Relaxed crystal structures

Cu2ZrO3 (I4/mmm), relaxed in r2SCAN:
{"group": "I4/mmm", "cell": {"a": 3.952, "c": 20.611}, "sites": [["Cu", "4c", 0, 0.5, 0], ["Cu", "4d", 0, 0.5, 0.25], ["Zr", "4e", 0, 0, 0.1191], ["O", "4e", 0, 0, 0.216], ["O", "8g", 0, 0.5, 0.089]]}

Cu2ZrO3 (Cm), relaxed in r2SCAN:
{"group": "Cm", "cell": {"a": 5.687, "b": 9.939, "c": 6.231, "beta": 108.76}, "sites": [["Zr", "4b", 0, 0.3369, 0], ["Cu", "2a", -0.0035, 0, 0.2397], ["Cu", "2a", 0.4725, 0, 0.4974], ["Cu", "4b", 0.5169, 0.3028, 0.5112], ["O", "2a", 0.4509, 0, 0.1982], ["O", "2a", 0.5266, 0, 0.8033], ["O", "4b", 0.3951, 0.3152, 0.201], ["O", "4b", 0.6388, 0.298, 0.8183]]}

Cu2ZrO3 (Pnna), relaxed in r2SCAN:
{"group": "Pnna", "cell": {"a": 5.555, "b": 5.613, "c": 9.232}, "sites": [["Zr", "4c", 0.25, 0, 0.1064], ["Cu", "4b", 0, 0, 0.5], ["Cu", "4d", 0.7311, 0.25, 0.25], ["O", "4d", 0.3752, 0.25, 0.25], ["O", "8e", 0.5686, 0.8055, 0.0701]]}

Cu2ScO2F (Pnna), no spin, relaxed in r2SCAN:
{"group": "Pnna", "cell": {"a": 5.768, "b": 5.613, "c": 9.339}, "sites": [["Sc", "4c", 0.25, 0, 0.0871], ["Cu", "4b", 0, 0, 0.5], ["Cu", "4d", 0.855, 0.25, 0.25], ["F", "4d", 0.3363, 0.25, 0.25], ["O", "8e", 0.5654, 0.8052, 0.0614]]}

Cu2ZrO3 (P-1), relaxed in r2SCAN:
{"group": "P-1", "cell": {"a": 4.045, "b": 4.031, "c": 58.77, "alpha": 89.29, "beta": 90.01, "gamma": 89.29}, "sites": [["Zr", "2i", 0.0001, 0.2459, 0.0226], ["Zr", "2i", 0.5003, 0.2379, 0.0677], ["Zr", "2i", 0.5006, 0.7297, 0.113], ["Zr", "2i", 0.0008, 0.7217, 0.158], ["Zr", "2i", -0.0004, 0.2138, 0.2034], ["Zr", "2i", 0.4944, 0.1896, 0.2488], ["O", "2i", 0.0001, 0.7475, 0.014], ["O", "2i", 0.5002, 0.2444, 0.0312], ["O", "2i", 0.0003, 0.2394, 0.0591], ["O", "2i", 0.5004, 0.7363, 0.0764], ["O", "2i", 0.5005, 0.2313, 0.1043], ["O", "2i", 0.0006, 0.7281, 0.1215], ["O", "2i", 0.5007, 0.7232, 0.1495], ["O", "2i", 0.0004, 0.2201, 0.1667], ["O", "2i", 0.0008, 0.7153, 0.1946], ["O", "2i", 0.5003, 0.2144, 0.2125], ["O", "2i", 0.0055, 0.1917, 0.2394], ["O", "2i", 0.5757, 0.7018, 0.256], ["O", "2i", 0.2725, 0.2532, 0.2836], ["O", "2i", 0.7454, 0.7772, 0.3233], ["O", "2i", 0.2497, 0.2749, 0.3629], ["O", "2i", 0.7497, 0.768, 0.4018], ["O", "2i", 0.2498, 0.2607, 0.4413], ["O", "2i", 0.75, 0.7536, 0.4802], ["Cu", "2i", -0.0565, 0.5748, 0.2745], ["Cu", "2i", 0.4966, 0.4988, 0.3051], ["Cu", "2i", 0.0208, 0.0178, 0.3041], ["Cu", "2i", -0.0019, 0.5276, 0.3431], ["Cu", "2i", 0.497, 0.029, 0.3428], ["Cu", "2i", 0.4996, 0.5213, 0.3823], ["Cu", "2i", 0, 0.0215, 0.3823], ["Cu", "2i", -0.0003, 0.5143, 0.4215], ["Cu", "2i", 0.4997, 0.0144, 0.4215], ["Cu", "2i", 0.4999, 0.5072, 0.4608], ["Cu", "2i", -0.0001, 0.0072, 0.4608], ["Cu", "1g", 0, 0.5, 0.5], ["Cu", "1f", 0.5, 0, 0.5]]}

ZrO2 (I41/amd), no spin, relaxed in r2SCAN:
{"group": "I4_1/amd", "origin": 1, "cell": {"a": 4.014, "c": 10.696}, "sites": [["Zr", "4a", 0, 0, 0], ["O", "8e", 0, 0, 0.2014]]}

Cu2ZrO3 (P-1), relaxed in r2SCAN:
{"group": "P-1", "cell": {"a": 3.452, "b": 5.366, "c": 44.021, "alpha": 83.14, "beta": 92.6, "gamma": 89.86}, "sites": [["Zr", "2i", 0.2591, 0.2443, 0.015], ["Zr", "2i", 0.7916, 0.832, 0.0715], ["Zr", "2i", 0.3099, 0.3206, 0.1014], ["Zr", "2i", 0.8417, 0.9101, 0.158], ["Zr", "2i", 0.3583, 0.3992, 0.1876], ["Zr", "2i", 0.9117, 1.0065, 0.245], ["O", "2i", 0.7635, -0.0437, 0.0228], ["O", "2i", 0.7618, 0.4436, 0.0205], ["O", "2i", 0.2872, 1.1198, 0.0636], ["O", "2i", 0.289, 0.6326, 0.066], ["O", "2i", 0.8142, 0.0329, 0.1092], ["O", "2i", 0.8125, 0.5198, 0.1069], ["O", "2i", 0.3385, 0.7112, 0.1523], ["O", "2i", 0.3386, 0.1966, 0.1501], ["O", "2i", 0.8683, 0.1112, 0.196], ["O", "2i", 0.8615, 0.5993, 0.1933], ["O", "2i", 0.4026, 0.8036, 0.2403], ["O", "2i", 0.3829, 0.2795, 0.2357], ["O", "2i", 0.8608, 0.2026, 0.2849], ["O", "2i", 0.8904, 0.7097, 0.2866], ["O", "2i", 0.4102, 0.1555, 0.3377], ["O", "2i", 0.3981, 0.6512, 0.3378], ["O", "2i", -0.0646, 0.1078, 0.3889], ["O", "2i", 0.9348, 0.6088, 0.3888], ["Cu", "2i", 0.5863, 0.4981, 0.2627], ["Cu", "2i", 0.1391, 0.4262, 0.3116], ["Cu", "2i", 0.6401, 0.9263, 0.3121], ["Cu", "2i", 0.6969, 0.3826, 0.3629], ["Cu", "2i", 0.1439, 0.8833, 0.3626], ["Cu", "2i", 0.4491, 0.5848, 0.4131], ["Cu", "2i", 0.4494, 1.0847, 0.4131], ["Cu", "2i", 0.9685, 0.3062, 0.4426], ["Cu", "2i", 0.9643, 0.8058, 0.4425], ["Cu", "2i", 0.483, 0.0283, 0.4709], ["Cu", "2i", 0.4829, 0.5284, 0.4709], ["Cu", "2i", -0.0007, 0.25, 0.5]]}

Cu2ZrO3 (P-1), relaxed in r2SCAN:
{"group": "P-1", "cell": {"a": 3.811, "b": 6.378, "c": 37.566, "alpha": 89.13, "beta": 88.92, "gamma": 98.7}, "sites": [["Zr", "2i", 0.5666, 0.4592, 0.1979], ["Zr", "2i", 0.9307, 0.9894, 0.1953], ["Zr", "2i", 0.6694, 0.7699, 0.1165], ["Zr", "2i", 1.0302, 0.2982, 0.1179], ["Zr", "2i", 0.7686, 0.0823, 0.0382], ["Zr", "2i", 0.1308, 0.6065, 0.0399], ["O", "2i", 1.0382, 0.3647, 0.1828], ["O", "2i", 0.4743, 0.1086, 0.2043], ["O", "2i", 0.904, 0.7327, 0.2289], ["O", "2i", 0.5675, 0.7417, 0.1707], ["O", "2i", 0.1317, 0.6562, 0.1029], ["O", "2i", 0.5683, 0.4101, 0.1315], ["O", "2i", 1.0479, 1.0085, 0.1423], ["O", "2i", 0.6486, 0.0589, 0.0917], ["O", "2i", 0.2307, 0.9664, 0.0246], ["O", "2i", 0.6691, 0.7213, 0.0536], ["O", "2i", 0.1503, 0.318, 0.0645], ["O", "2i", 0.7485, 0.3712, 0.0137], ["O", "2i", 0.4504, 0.4001, 0.2527], ["O", "2i", 0.2163, 0.3021, 0.3454], ["O", "2i", 0.7521, 0.7709, 0.3261], ["O", "2i", 0.792, 0.236, 0.4209], ["O", "2i", 0.2826, 0.7776, 0.4139], ["O", "2i", 0.2457, 0.2703, 0.5019], ["Cu", "2i", 0.9558, 0.4131, 0.2622], ["Cu", "2i", 0.4115, 0.3307, 0.3002], ["Cu", "2i", 0.8309, 0.7761, 0.2769], ["Cu", "2i", -0.0255, 0.5346, 0.3363], ["Cu", "2i", -0.0093, 0.033, 0.3366], ["Cu", "2i", 0.5162, 0.2708, 0.3821], ["Cu", "2i", 0.5042, 0.7781, 0.3695], ["Cu", "2i", 0.0298, 0.0031, 0.4182], ["Cu", "2i", 0.0359, 0.5078, 0.4182], ["Cu", "2i", 0.5177, 0.2511, 0.4613], ["Cu", "2i", 0.5211, 0.7518, 0.4559], ["Cu", "1g", 0, 0.5, 0.5], ["Cu", "1b", 0, 0, 0.5]]}

Cu2ZrO3 (P1), relaxed in r2SCAN:
{"group": "P1", "cell": {"a": 4.038, "b": 4.038, "c": 63.761, "alpha": 90.6, "beta": 91.26, "gamma": 90}, "sites": [["Zr", "1a", 0, 0, 0], ["Zr", "1a", 0.0145, 0.5069, 0.0416], ["Zr", "1a", 0.529, 0.5138, 0.0833], ["Zr", "1a", 0.5437, 0.0207, 0.1249], ["Zr", "1a", 0.0583, 0.0279, 0.1666], ["Zr", "1a", 0.0721, 0.5351, 0.2083], ["Zr", "1a", 0.5812, 0.5273, 0.2503], ["Zr", "1a", 0.4855, 0.993, 0.9584], ["Zr", "1a", 0.4711, 0.4861, 0.9167], ["Zr", "1a", 0.9566, 0.4788, 0.8751], ["Zr", "1a", 0.9426, 0.9718, 0.8334], ["Zr", "1a", 0.4283, 0.9653, 0.7917], ["Zr", "1a", 0.3991, 0.4638, 0.7497], ["O", "1a", 0.0116, 0.0056, 0.0337], ["O", "1a", 0.9883, 0.9944, 0.9663], ["O", "1a", 0.0262, 0.5125, 0.0753], ["O", "1a", 0.0028, 0.5013, 0.008], ["O", "1a", 0.5409, 0.5194, 0.117], ["O", "1a", 0.5172, 0.5083, 0.0496], ["O", "1a", 0.5554, 0.0266, 0.1586], ["O", "1a", 0.5318, 0.0151, 0.0912], ["O", "1a", 0.0707, 0.0335, 0.2003], ["O", "1a", 0.0465, 0.022, 0.1329], ["O", "1a", 0.089, 0.5301, 0.2415], ["O", "1a", 0.0605, 0.5292, 0.1745], ["O", "1a", 0.5757, 0.5369, 0.2168], ["O", "1a", 0.6645, 0.0428, 0.2569], ["O", "1a", 0.4972, 0.9987, 0.992], ["O", "1a", 0.4739, 0.9874, 0.9247], ["O", "1a", 0.4827, 0.4917, 0.9504], ["O", "1a", 0.4594, 0.4801, 0.883], ["O", "1a", 0.9683, 0.4847, 0.9088], ["O", "1a", 0.9454, 0.4732, 0.8414], ["O", "1a", 0.9537, 0.9775, 0.8671], ["O", "1a", 0.9309, 0.9652, 0.7997], ["O", "1a", 0.4398, 0.9711, 0.8255], ["O", "1a", 0.4065, 0.9544, 0.7585], ["O", "1a", 0.4258, 0.4632, 0.7832], ["O", "1a", 0.9113, 0.3818, 0.7431], ["O", "1a", 0.3675, 0.6015, 0.2823], ["O", "1a", 0.854, 0.1381, 0.3191], ["O", "1a", 0.3697, 0.648, 0.3553], ["O", "1a", 0.8821, 0.1541, 0.3915], ["O", "1a", 0.394, 0.6594, 0.4277], ["O", "1a", 0.9066, 0.1653, 0.4638], ["O", "1a", 0.4184, 0.6705, 0.5], ["O", "1a", 0.9308, 0.1766, 0.5362], ["O", "1a", 0.4426, 0.6819, 0.5723], ["O", "1a", 0.9547, 0.1883, 0.6085], ["O", "1a", 0.4665, 0.6936, 0.6447], ["O", "1a", 0.9745, 0.2035, 0.6809], ["O", "1a", 0.457, 0.6833, 0.7177], ["Cu", "1a", 0.0394, 0.9223, 0.2739], ["Cu", "1a", 0.6001, 0.8538, 0.3022], ["Cu", "1a", 0.123, 0.3728, 0.3014], ["Cu", "1a", 0.1121, 0.8947, 0.3373], ["Cu", "1a", 0.6111, 0.3959, 0.337], ["Cu", "1a", 0.6259, 0.9009, 0.3734], ["Cu", "1a", 0.1262, 0.4011, 0.3734], ["Cu", "1a", 0.138, 0.9068, 0.4096], ["Cu", "1a", 0.638, 0.4068, 0.4096], ["Cu", "1a", 0.6503, 0.9124, 0.4457], ["Cu", "1a", 0.1503, 0.4124, 0.4457], ["Cu", "1a", 0.1625, 0.9179, 0.4819], ["Cu", "1a", 0.6625, 0.4179, 0.4819], ["Cu", "1a", 0.6746, 0.9235, 0.5181], ["Cu", "1a", 0.1746, 0.4235, 0.5181], ["Cu", "1a", 0.1867, 0.9292, 0.5542], ["Cu", "1a", 0.6867, 0.4293, 0.5542], ["Cu", "1a", 0.6986, 0.9351, 0.5904], ["Cu", "1a", 0.1987, 0.4352, 0.5904], ["Cu", "1a", 0.2106, 0.9407, 0.6266], ["Cu", "1a", 0.7104, 0.441, 0.6266], ["Cu", "1a", 0.7221, 0.9483, 0.6627], ["Cu", "1a", 0.2234, 0.4492, 0.663], ["Cu", "1a", 0.699, 0.4543, 0.6978], ["Cu", "1a", 0.2183, 0.9312, 0.6986], ["Cu", "1a", 0.782, 0.01, 0.7261]]}

Cu2ZrO3 (P-1), relaxed in r2SCAN:
{"group": "P-1", "cell": {"a": 3.469, "b": 5.349, "c": 37.246, "alpha": 83.41, "beta": 93.14, "gamma": 89.71}, "sites": [["Zr", "2i", 0.2693, 0.2933, 0.0332], ["Zr", "2i", 0.7921, 0.7831, 0.0688], ["Zr", "2i", 0.3299, 0.3713, 0.1354], ["Zr", "2i", 0.851, 0.8616, 0.1705], ["Zr", "2i", 0.4111, 0.4697, 0.2381], ["O", "2i", 0.7642, 0.5817, 0.0241], ["O", "2i", 0.7666, 0.0944, 0.0269], ["O", "2i", 0.297, 0.4948, 0.0779], ["O", "2i", 0.2947, 0.9818, 0.0751], ["O", "2i", 0.8267, 0.1729, 0.1288], ["O", "2i", 0.8262, 0.6582, 0.1262], ["O", "2i", 0.3619, 0.573, 0.1803], ["O", "2i", 0.3542, 0.0614, 0.1771], ["O", "2i", 0.9009, 0.2655, 0.2331], ["O", "2i", 0.8814, 0.7417, 0.2271], ["O", "2i", 0.3771, 0.6727, 0.2845], ["O", "2i", 0.3835, 0.1761, 0.2883], ["O", "2i", 0.9104, 0.6272, 0.3453], ["O", "2i", 0.9253, 0.1223, 0.3504], ["O", "2i", 0.4447, 0.5714, 0.4055], ["Cu", "2i", 0.0855, 0.9615, 0.2594], ["Cu", "2i", 0.6528, 0.8993, 0.3172], ["Cu", "2i", 0.1518, 0.4032, 0.3174], ["Cu", "2i", 0.2017, 0.8547, 0.3782], ["Cu", "2i", 0.6667, 0.3374, 0.3781], ["Cu", "2i", 0.9583, 0.0532, 0.4319], ["Cu", "2i", 0.9601, 0.5541, 0.4333], ["Cu", "2i", 0.479, 0.7828, 0.4661], ["Cu", "2i", 0.4797, 0.2715, 0.4659], ["Cu", "1g", 0, 0.5, 0.5], ["Cu", "1b", 0, 0, 0.5]]}

Cu2ZrO3 (P21/c), relaxed in r2SCAN:
{"group": "P2_1/c", "cell": {"a": 17.613, "b": 5.841, "c": 6.124, "beta": 93.31}, "sites": [["Cu", "4e", 0.0005, 0.2394, 0.2494], ["Cu", "4e", 0.113, 0.4995, 0.9929], ["Cu", "4e", 0.1204, 0.0016, 0.024], ["Cu", "4e", 0.2158, 0.6972, 0.2507], ["Zr", "4e", 0.2943, 0.146, 0.383], ["Zr", "4e", 0.4311, 0.6378, 0.6255], ["O", "4e", 0.0637, 0.0098, 0.7568], ["O", "4e", 0.1852, 0.5021, 0.7762], ["O", "4e", 0.2548, 0.0823, 0.6909], ["O", "4e", 0.3474, 0.1088, 0.075], ["O", "4e", 0.3753, 0.6188, 0.9276], ["O", "4e", 0.4856, 0.6142, 0.3201]]}
